Relaxed structures: amorphous As5Te75Se20

A learned potential made each cell by melting and quenching, and DFT then relaxed it at 0 K.

A cell of the glass, with its volume free (As4Se20Te74), relaxed in r2SCAN+rVV10:
98
Lattice="15.1284 0 0 0 15.1284 0 0 0 15.1284" pbc="T T T"
Te 7.686 9.94 0.139
Te 8.41 13.666 0.509
Te 13.926 13.83 0.528
Te 2.729 3.756 0.806
Te 1.439 13.472 0.974
Te 6.802 2.947 1.066
As 1.118 8.872 1.057
Te 8.162 5.418 1.215
Se 6.173 14.621 1.31
Te 12.509 6.555 1.512
Se 4.891 7.251 1.61
Se 13.56 2.646 1.686
Te 9.463 8.364 1.667
Se 14.036 9.792 1.714
As 11.589 4.073 1.806
Te 3.546 1.493 2.281
Se 1.281 6.986 2.637
Te 4.688 11.928 2.604
Te 10.893 11.174 2.792
Te 9.261 2.063 3.136
Te 8.945 14.427 3.33
Te 5.292 3.675 3.515
As 3.398 7.721 3.483
Te 2.64 10.288 3.539
Te 7.048 8.769 3.644
Te 11.931 13.563 3.825
Te 1.298 0.838 3.921
Te 14.753 2.979 4.02
Te 7.438 5.676 4.016
Te 14.202 9.74 4.35
Se 4.252 13.676 4.452
Te 13.277 6.155 4.82
Te 14.482 12.43 4.764
Te 10.936 9.787 5.203
Te 2.95 5.196 5.443
Te 10.883 1.978 5.483
Te 10.67 6.556 5.62
Te 8.182 9.983 5.808
Te 5.333 12.736 6.578
Te 4.931 8.559 6.735
Te 6.16 6.027 6.842
Te 5.943 2.637 6.941
Te 9.849 4.097 6.873
Te 2.208 7.458 6.929
Te 0.362 0.157 7.293
Te 2.924 3.107 7.308
Te 14.534 6.115 7.344
Te 14.999 3.323 7.366
Se 9.897 13.293 7.367
Te 3.095 11.307 7.554
Te 8.031 15.044 7.687
Te 13.258 12.059 7.79
Se 13.088 14.644 7.869
Te 8.478 7.109 8.407
Se 0.63 9.682 8.761
Te 9.396 11.247 8.847
Te 12.777 8.841 9.334
Te 12.613 2.521 9.55
Te 6.581 2.829 9.593
Te 6.731 11.666 9.616
Te 3.754 14.965 9.575
Te 6.152 8.073 9.704
Te 11.541 5.125 9.807
Se 1.369 5.948 9.806
Te 1.253 0.899 9.941
Te 3.413 12.278 10.193
Te 4.242 4.211 10.309
Se 10.485 8.024 10.258
Te 7.245 14.362 10.288
Te 12.674 11.377 10.512
Te 10.17 2.028 10.813
Te 1.237 8.515 10.887
Se 3.605 9.237 11.238
Te 10.5 14.456 11.462
Te 0.291 4.482 11.64
Se 13.06 14.545 11.608
Te 13.041 5.732 12.136
Se 7.177 8.039 12.131
Te 0.146 11.526 12.447
Te 7.826 5.614 12.46
Te 2.165 0.668 12.906
Te 5.325 4.524 12.878
Te 9.384 10.19 13.118
Se 6.744 13.008 13.34
Se 4.605 1.087 13.43
Se 13.634 0.393 13.69
Se 7.961 2.125 13.688
Te 2.364 6.303 13.674
Te 13.316 9.887 13.738
Te 11.345 11.898 14.267
Se 0.146 7.521 14.354
Te 2.184 11.402 14.359
As 4.891 13.986 14.426
Te 11.066 7.669 14.494
Te 4.185 8.232 14.502
Se 11.126 3.676 14.628
Te 0.71 2.409 14.687
Te 9.99 1.325 14.897

A cell of the glass, with its volume free (As6Se20Te76), relaxed in r2SCAN+rVV10:
102
Lattice="15.2193 0 0 0 15.2193 0 0 0 15.2193" pbc="T T T"
Te 5.39 15.088 0.163
Te 3.079 2.773 0.293
As 0.445 7.586 0.431
Te 4.382 8.688 0.43
Te 7.228 5.593 0.461
Se 13.396 8.332 0.689
Te 10.168 10.401 0.786
Te 1.977 11.209 0.766
Te 11.27 3.82 0.858
Te 1.428 13.998 0.867
Te 13.836 13.766 1.387
Te 6.279 12.866 1.515
Te 9.597 6.425 1.718
Te 10.697 14.499 1.681
Se 7.844 9.743 1.799
Te 7.53 1.671 1.899
Se 0.126 5.699 1.869
Te 2.643 5.333 2.156
Te 14.433 2.497 2.611
As 13.666 9.834 2.55
Se 0.857 10.251 2.838
Te 5.835 5.422 2.982
Te 5.108 9.02 3.052
Te 9.737 12.34 3.25
Te 9.971 2.364 3.387
Te 5.795 2.665 3.715
Te 5.043 13.756 3.835
Te 0.961 0.912 4.047
Te 9.403 4.976 4.174
Te 12.224 6.371 4.265
Te 14.595 13.843 4.291
Se 14.054 8.354 4.488
Se 11.877 11.982 4.536
Te 3.717 11.35 4.627
Te 2.994 6.748 4.788
Se 8.47 8.751 5.008
Te 11.039 8.81 5.016
Te 12.173 15.002 5.172
Te 12.852 2.439 5.386
Te 1.174 4.824 5.712
Te 7.338 14.596 5.89
Te 2.004 9.06 6.288
Te 2.562 13.489 6.362
Te 3.029 2.844 6.603
Te 13.952 11.109 6.821
Te 5.949 5.128 6.885
Te 10.055 3.673 7.082
Te 4.777 9.267 7.071
Se 9.432 0.196 7.378
Te 7.918 9.247 7.545
Te 5.25 0.406 7.607
Te 14.484 6.262 7.629
Te 0.572 1.862 7.709
Te 9.773 11.364 7.724
Te 1.27 11.668 8.013
Se 12.581 12.854 8.071
Te 8.429 5.607 8.211
Te 12.272 7.886 8.507
Se 6.732 2.154 8.743
Te 5.067 7.01 8.713
Se 13.035 1.241 8.842
Te 11.769 3.769 9.61
Te 8.48 0.489 9.691
Se 2.404 4.802 9.742
Te 1.212 7.211 9.67
As 0.367 3.576 9.751
Se 5.55 12.212 9.808
Te 2.877 0.327 10.057
Te 14.591 9.601 10.21
Te 10.512 10.128 10.167
Te 10.692 6.341 10.334
As 6.885 10.229 10.429
As 12.756 12.183 10.518
Se 14.832 13.682 10.58
Te 3.348 11.615 10.862
As 13.228 0.311 11.05
Se 11.251 14.041 10.958
Te 0.989 1.754 11.568
Te 5.139 3.732 11.55
Te 8.69 11.683 11.7
Se 5.702 8.987 11.993
Te 4.697 0.318 12.117
Te 13.24 3.603 12.197
Se 7.552 3.251 12.363
Te 2.441 7.875 12.376
Te 12.123 8.756 12.535
Te 0.585 10.108 12.675
Te 10.673 1.72 12.814
Te 8.58 5.543 12.837
Te 0.143 6.368 13.335
Te 3.979 13.044 13.279
Te 0.781 13.733 13.258
Te 12.899 11.339 13.455
Se 8.575 0.414 13.7
Te 4.03 4.82 13.827
Te 9.634 8.539 13.791
Se 13.431 14.094 13.888
Te 12.422 5.488 13.975
Te 6.683 9.856 14.547
Te 9.554 13.388 14.517
Se 12.067 1.54 14.968
Te 0.392 2.174 15.184

A cell of the glass, with its volume free (As4Se20Te74), relaxed in r2SCAN+rVV10:
98
Lattice="15.082 0 0 0 15.082 0 0 0 15.082" pbc="T T T"
Te 0.507 10.735 0.221
Te 11.79 2.012 0.371
Te 8.849 11.151 0.447
Se 6.272 11.878 0.406
Te 10.174 13.591 0.372
Te 11.787 9.482 0.624
Te 7.844 1.42 1.098
Te 1.824 14.696 1.066
Te 5.2 0.491 1.44
Se 9.591 6.528 1.498
Te 14.526 3.9 1.642
Se 1.443 5.581 1.579
Te 13.373 11.686 1.744
Se 4.15 8.336 2.031
Te 5.714 6.343 2.521
Te 13.379 7.643 2.803
Se 4.188 4.238 2.906
Se 2.442 1.487 3.034
Te 2.52 11.59 3.142
Te 10.866 13.421 3.169
Te 12.874 0.402 3.27
Te 0.222 13.456 3.384
Te 8.937 1.582 3.553
Te 10.598 5.577 3.724
Te 8.918 10.636 3.651
Te 6.31 11.19 3.942
Te 0.345 2.577 3.955
Te 5.941 13.993 4.15
Te 8.213 4.223 4.377
Te 12.616 9.862 4.36
Te 14.082 5.878 4.923
Te 1.71 9.235 4.89
Te 5.163 3.178 5.045
Te 3.603 12.997 5.429
Te 7.78 7.17 5.659
Te 14.162 12.5 5.979
Te 12.136 1.003 6.108
Se 11.733 8.501 6.381
Te 11.039 13.443 6.363
Te 5.385 8.392 6.575
Se 9.507 10.795 6.565
Te 0.614 7.144 6.735
Te 2.744 2.52 6.788
Te 8.508 14.594 6.754
Te 11.04 5.155 7.094
Te 1.563 11.011 7.069
Te 3.261 5.673 7.228
Te 0.013 14.951 7.367
Te 7.505 11.889 7.607
Te 9.041 7.188 8.137
Se 13.288 8.829 8.134
Se 4.291 14.174 8.075
Se 3.912 10.418 8.232
Te 9.347 3.348 8.288
Te 4.994 1.835 8.378
Te 13.726 3.995 8.392
Te 5.823 4.691 8.477
Te 6.895 9.104 8.915
Te 11.337 1.435 9.127
Te 0.897 2.349 9.111
Te 1.99 13.713 9.084
Se 2.254 5.648 9.558
Te 9.208 14.772 9.651
Te 12.209 10.542 9.751
Te 13.358 14.116 10.011
Te 1.097 8.328 10.197
As 3.608 9.103 10.257
Te 4.836 5.564 10.913
Te 12.539 4.118 10.961
Te 0.388 10.951 11.194
Te 6.221 12.536 11.298
Te 7.414 2.29 11.436
Se 8.522 9.333 11.398
Te 11.003 8.668 11.483
Se 13.51 6.307 11.899
Te 8.852 11.963 11.891
Te 4.708 1.522 12.05
Te 7.492 5.043 11.959
Te 3.078 11.112 11.973
Te 1.669 0.282 12.23
Te 11.97 13.275 12.322
Se 9.904 14.824 12.342
Se 1.344 4.102 12.576
Se 5.614 8.887 13.325
Te 13.576 9.989 13.432
Te 10.449 3.727 13.637
As 14.684 5.191 13.71
Se 2.731 7.115 13.742
Te 13.623 0.836 13.78
Se 1.239 13.16 13.832
Te 5.835 13.744 13.834
Te 1.111 1.99 14.404
Te 4.565 2.547 14.61
Te 11.159 6.225 14.607
Se 7.289 7.815 14.56
Te 6.453 5.381 14.665
As 3.661 9.048 14.8
As 0.657 7.121 14.939

A cell of the glass, with its volume free (As6Se20Te76), relaxed in r2SCAN+rVV10:
102
Lattice="15.3435 0 0 0 15.3435 0 0 0 15.3435" pbc="T T T"
Te 7.854 7.701 0.611
Te 12.583 2.047 0.744
Te 7.282 12.671 0.917
Te 4.29 10.22 0.974
Te 9.015 1.376 1.2
Te 2.533 8.239 1.857
Te 9.53 14.023 1.98
Te 8.355 5.365 2.192
Se 1.94 4.846 2.335
As 14.376 10.736 2.486
Se 13.192 12.81 2.514
Te 12.88 4.027 2.58
Te 0.44 15.075 2.713
Te 4.374 5.727 2.808
Te 2.798 1.209 2.945
Te 5.542 3.161 3.144
Se 1.288 11.329 3.064
Te 10.068 7.21 3.246
Te 10.185 11.16 3.319
As 7.804 10.045 3.395
Te 14.342 7.246 3.776
Te 8.93 2.185 3.929
Se 1.66 3.262 4.026
As 11.251 0.957 4.281
Te 6.992 14.315 4.514
Se 12.768 2.754 4.83
Te 13.465 9.763 4.818
Te 0.996 13.196 4.807
Se 8.521 8.289 4.97
Te 6.349 11.595 4.978
Te 3.954 9.087 5.308
Te 13.428 13.008 5.406
Te 10.337 12.835 5.671
Te 4.626 15.034 5.733
Te 3.049 6.436 5.767
Te 5.531 2.976 5.964
Te 14.424 5.911 6.153
Se 11.146 0.42 6.617
Te 0.027 1.072 6.619
Te 6.2 5.622 6.58
Te 11.708 5.619 6.647
Te 0.342 10.048 7.042
Te 11.293 8.288 7.324
Te 9.662 2.689 7.399
Se 2.387 1.231 7.559
Te 2.125 3.835 7.901
Te 4.856 9.615 7.913
Te 8.529 5.314 8.107
Te 14.172 12.269 8.077
Se 7.662 1.218 8.155
Se 2.041 6.967 8.186
Te 7.631 8.812 8.341
Te 10.743 11.799 8.341
Te 5.057 14.136 8.428
Te 8.011 11.537 8.825
Te 2.392 13.585 8.891
Se 13.294 2.994 8.994
As 14.644 1.006 9.169
As 4.205 6.996 9.24
Te 2.149 10.818 9.189
Se 12.96 14.632 9.297
Te 4.474 3.986 9.397
Te 13.06 8.618 9.424
Te 8.773 14.914 9.734
Te 11.327 2.324 10.568
Te 10.692 8.283 10.949
Te 7.733 4.536 11.23
Te 11.057 5.275 11.235
Te 3.588 2.103 11.276
Te 14.357 13.485 11.437
Te 0.915 7.287 11.494
Se 3.499 7.594 11.454
Te 7.019 7.235 11.632
Se 10.936 11.594 11.669
Se 8.305 1.118 11.817
Te 1.12 3.194 11.81
Se 13.574 5.558 11.875
Te 15.3 9.91 11.856
Te 8.421 11.263 12.06
Te 5.501 13.388 12.077
Se 4.946 10.848 12.211
Se 3.137 14.262 12.361
Te 11.671 14.295 12.425
Se 12.504 1.64 12.645
Te 11.487 8.92 13.545
Te 9.049 14.955 13.722
Te 3.012 10.673 13.869
Te 7.948 3.814 13.992
Te 5.837 7.247 14.129
As 13.54 5.264 14.309
Te 15.056 13.016 14.343
Te 1.238 3.551 14.551
Te 1.962 6.947 14.69
Te 14.866 10.205 14.652
Te 8.683 10.761 14.871
Te 3.172 14.759 14.938
Te 5.414 3.397 14.955
Te 11.312 6.549 14.964
Te 12.41 13.472 15.16
Te 5.598 0.584 15.335
Te 15.184 1.234 15.326
Se 14.777 7.162 15.256

A cell of the glass, with its volume free (As4Se20Te74), relaxed in r2SCAN+rVV10:
98
Lattice="15.0566 0 0 0 15.0566 0 0 0 15.0566" pbc="T T T"
Te 9.911 0.826 0.186
Te 12.932 10.673 0.348
Te 11.319 4.2 0.412
Te 0.564 8.509 0.352
Te 2.925 6.109 0.54
Te 9.961 6.644 0.496
Te 10.814 12.454 0.593
Te 3.392 11.412 0.733
Te 7.19 10.559 0.807
Te 4.567 8.281 1.026
Te 8.361 2.942 1.107
Te 4.887 4.026 1.079
Te 0.018 13.682 1.654
Te 6.008 14.72 1.835
Se 6.682 5.585 2.008
Te 0.109 4.756 2.331
Se 14.449 0.947 2.457
Te 9.278 11.238 2.518
Te 5.379 12.191 2.776
Te 1.808 2.035 2.898
Te 0.787 9.661 2.874
Te 10.339 0.013 3.063
Te 10.063 7.251 3.182
Te 12.672 8.259 3.17
Te 4.082 8.828 3.8
Te 9.288 2.443 3.963
Te 4.553 2.964 4.036
Te 13.051 4.223 3.963
Te 1.199 12.864 4.091
Te 3.072 14.913 4.15
As 5.906 5.963 4.334
Se 6.555 8.284 4.338
Te 12.512 11.331 4.709
Te 7.296 0.359 5.334
Se 7.885 5.083 5.367
Te 13.363 6.639 5.351
Te 12.993 14.068 5.514
Te 1.808 5.984 5.576
Te 10.149 14.505 5.979
Te 10.002 11.189 6.079
Te 1.068 3.403 6.175
Se 6.669 12.774 6.174
Se 9.897 8.611 6.289
Se 3.163 11.89 6.693
Te 14.297 9.537 6.863
Te 4.193 2.644 6.951
Se 10.595 4.377 7.161
Se 4.129 8.607 7.154
Te 12.084 2.32 7.322
Te 4.315 5.909 7.251
Te 6.819 1.774 7.606
Te 7.232 5.978 7.727
As 4.936 13.261 7.676
Te 6.463 9.362 7.961
Se 13.662 14.421 8.009
Te 1.096 14.95 8.01
As 11.36 7.868 8.144
Te 0.904 7.709 8.309
As 1.437 12.311 8.341
Te 14.316 3.553 8.404
Te 12.412 10.149 8.888
Te 5.493 11.412 9.542
Se 10.853 13.897 9.65
Te 9.812 4.487 9.736
Te 8.352 13.095 9.871
Te 9.468 7.576 10.009
Te 2.34 3.909 10.167
Se 9.537 10.273 10.173
Te 13.823 6.662 10.485
Se 2.479 12.294 10.536
Se 5.755 6.101 10.629
Te 3.399 7.536 10.92
Te 0.685 8.962 10.868
Te 12.312 4.097 10.957
Te 0.252 0.552 11.23
Se 5.318 14.692 11.238
Se 7.604 0.184 11.291
Te 0.109 12.854 11.411
Te 11.146 0.472 11.524
Te 4.734 3.721 11.749
Te 0.578 4.588 12.221
Te 8.597 11.39 12.327
Se 8.84 5.181 12.49
Te 6.897 7.411 12.627
Te 4.633 9.303 12.614
Te 12.067 7.081 12.747
Te 12.571 9.845 12.799
Te 7.57 3.121 13.18
Se 12.406 14.026 13.182
Te 3.68 1.545 13.334
Te 4.939 12.963 13.295
Te 14.269 0.791 13.844
Se 1.614 10.176 13.865
Se 8.739 9.267 14.104
Te 1.555 2.944 14.427
Te 7.41 14.361 14.555
Te 2.657 13.927 14.744
Te 13.736 5.538 14.9

A cell of the glass, with its volume free (As6Se20Te76), relaxed in r2SCAN+rVV10:
102
Lattice="15.2347 0 0 0 15.2347 0 0 0 15.2347" pbc="T T T"
Te 13.957 9.699 0.009
Te 2.475 4.123 0.246
Se 11.348 10.021 0.175
Te 4.026 13.662 0.212
Te 5.84 0.52 0.392
Te 1.749 8.499 0.359
Te 8.313 10.681 0.566
Te 7.142 3.594 0.914
Te 12.243 15.137 0.862
Te 9.971 1.47 1.144
Te 14.642 12.143 1.1
Te 9.038 5.784 1.421
Te 0.981 1.24 1.722
Te 13.897 2.739 1.747
Se 9.213 12.871 1.882
Te 5.413 10.448 2.007
Te 14.092 6.885 2.105
Te 10.422 8.636 2.215
As 6.384 8.055 2.628
Te 4.259 6.381 2.721
Se 4.081 2.439 2.922
Te 2.734 10.036 2.88
As 6.382 2.804 3.35
Te 14.728 4.539 3.641
Te 10.601 4.412 3.686
Te 12.7 10.292 3.907
Te 3.829 14.849 3.86
Te 0.347 15.001 3.931
Te 9.536 0.69 4.025
Te 10.191 11.618 4.034
Se 6.301 14.278 4.079
Se 6.411 4.987 4.459
Te 11.624 14.178 4.558
Te 2.665 12.195 4.7
Se 6.998 8.18 4.933
Te 10.677 6.878 5.041
Te 0.946 7.485 5.082
Te 3.391 6.24 5.356
Te 14.014 12.197 5.439
Te 6.985 10.754 5.471
Te 0.452 2.035 5.871
Se 11.786 3.098 5.857
Te 8.189 3.919 6.23
Te 3.935 10.318 6.545
Te 4.465 2.368 6.582
Te 6.586 13.738 6.653
Se 10.492 9.273 6.899
Se 9.159 6.101 7.05
Te 1.241 9.549 6.972
Te 8.465 0.498 7.161
Te 13.668 0.709 7.224
Te 12.619 4.988 7.314
Te 10.93 13.754 7.75
Te 15.224 4.359 7.831
Te 8.308 10.091 7.863
Te 13.186 11.836 8.097
Te 3.966 0.134 8.198
Te 5.836 4.101 8.248
Te 2.527 6.817 8.713
Te 4.998 8.195 8.69
Te 0.009 14.193 8.809
Te 12.526 8.361 9.148
Se 10.754 2.393 9.319
Se 3.063 12.112 9.576
Te 1.799 0.951 9.764
Te 3.36 4.397 9.8
Se 6.801 13.115 9.776
Te 1.063 9.83 10.216
Te 7.732 0.111 10.267
Se 10.504 14.001 10.305
Te 10.372 7.149 10.382
As 12.046 0.685 10.52
Te 5.202 10.203 10.681
Te 14.676 7.613 10.871
Te 5.374 1.452 10.95
Se 14.456 3.134 10.963
As 10.432 3.493 11.433
Te 12.711 4.955 11.452
Se 7.496 9.074 11.479
Te 13.093 11.478 11.518
As 2.106 13.144 11.497
Se 6.981 5.166 11.639
Te 10.375 11.024 11.677
Te 4.597 5.87 12.154
Se 1.072 11.067 12.553
Se 11.267 1.57 12.653
Te 7.079 2.811 12.675
Te 4.455 13.214 12.722
As 13.03 13.837 12.725
Te 10.846 8.515 12.848
Te 14.994 1.766 13.137
Te 2.441 2.298 13.411
Te 3.331 9.563 13.586
Te 1.312 6.166 13.909
Te 7.829 8.144 13.88
Se 7.361 12.165 13.854
Te 0.018 13.845 14.194
Se 11.412 13.293 14.443
Te 10.631 5.171 14.475
Te 5.18 7.524 14.586
Te 13.599 5.955 14.809
Te 8.247 14.454 14.755
